Relaxed point defects in GaHf6N3 (P21/m)

Each is one defect in a periodic cell, named by the atoms that it adds and removes. Nearby atoms may have rearranged, and its site needn't be the most stable one. Unless it was free, the lattice is the bulk crystal's, which may come from another functional.

O in place of one N atom (Ga6Hf36N17O), relaxed in r2SCAN:
60
Lattice="0 -9.5958 0 -10.0335 0 0.0011 3.2187 0 -9.5276" pbc="T T T"
N -5.473 -7.203 -9.324
N -5.473 -3.998 -9.316
N -5.473 -0.793 -9.324
Hf -0.422 -8.796 -9.051
Hf -0.41 -5.6 -9.04
Hf -0.41 -2.396 -9.04
Hf 2.355 -7.194 -8.303
Hf 2.355 -3.998 -8.3
Hf 2.355 -0.803 -8.303
Hf -4.783 -8.796 -7.917
Hf -4.78 -5.601 -7.915
Hf -4.78 -2.395 -7.915
N 0.174 -7.198 -7.485
N 0.167 -3.998 -7.487
N 0.174 -0.799 -7.485
Hf -2.151 -7.198 -7.022
Hf -2.153 -3.998 -7.022
Hf -2.151 -0.799 -7.022
N -3.441 -8.796 -6.133
N -3.446 -5.6 -6.131
N -3.446 -2.397 -6.131
Ga -6.873 -8.796 -5.986
Hf 0.459 -8.796 -6.037
Ga -6.871 -5.604 -5.984
Hf 0.463 -5.597 -6.037
Ga -6.871 -2.393 -5.984
Hf 0.463 -2.399 -6.037
Hf -4.645 -7.201 -5.206
Hf -4.639 -3.998 -5.209
Hf -4.645 -0.796 -5.206
Hf -2.17 -8.796 -4.318
Hf -2.169 -5.599 -4.317
Hf -2.169 -2.398 -4.317
Hf -7.267 -7.17 -3.524
Ga 0.063 -7.21 -3.544
Hf -7.268 -3.998 -3.492
Ga 0.062 -3.998 -3.539
Hf -7.267 -0.827 -3.524
Ga 0.063 -0.787 -3.544
N -3.367 -7.196 -3.392
N -3.368 -3.998 -3.396
N -3.367 -0.801 -3.392
Hf -4.637 -8.796 -2.495
Hf -4.662 -5.603 -2.497
Hf -4.662 -2.393 -2.497
O -7.033 -8.796 -2.05
N -6.989 -5.604 -2.037
N -6.989 -2.392 -2.037
Hf -2.029 -7.192 -1.613
Hf -2.03 -3.998 -1.615
Hf -2.029 -0.805 -1.613
Hf -9.25 -8.796 -1.205
Hf -9.169 -5.601 -1.226
Hf -9.169 -2.396 -1.226
Hf -6.381 -7.179 -0.457
Hf -6.415 -3.998 -0.492
Hf -6.381 -0.818 -0.457
N -1.342 -8.796 -0.208
N -1.342 -5.595 -0.209
N -1.342 -2.401 -0.209
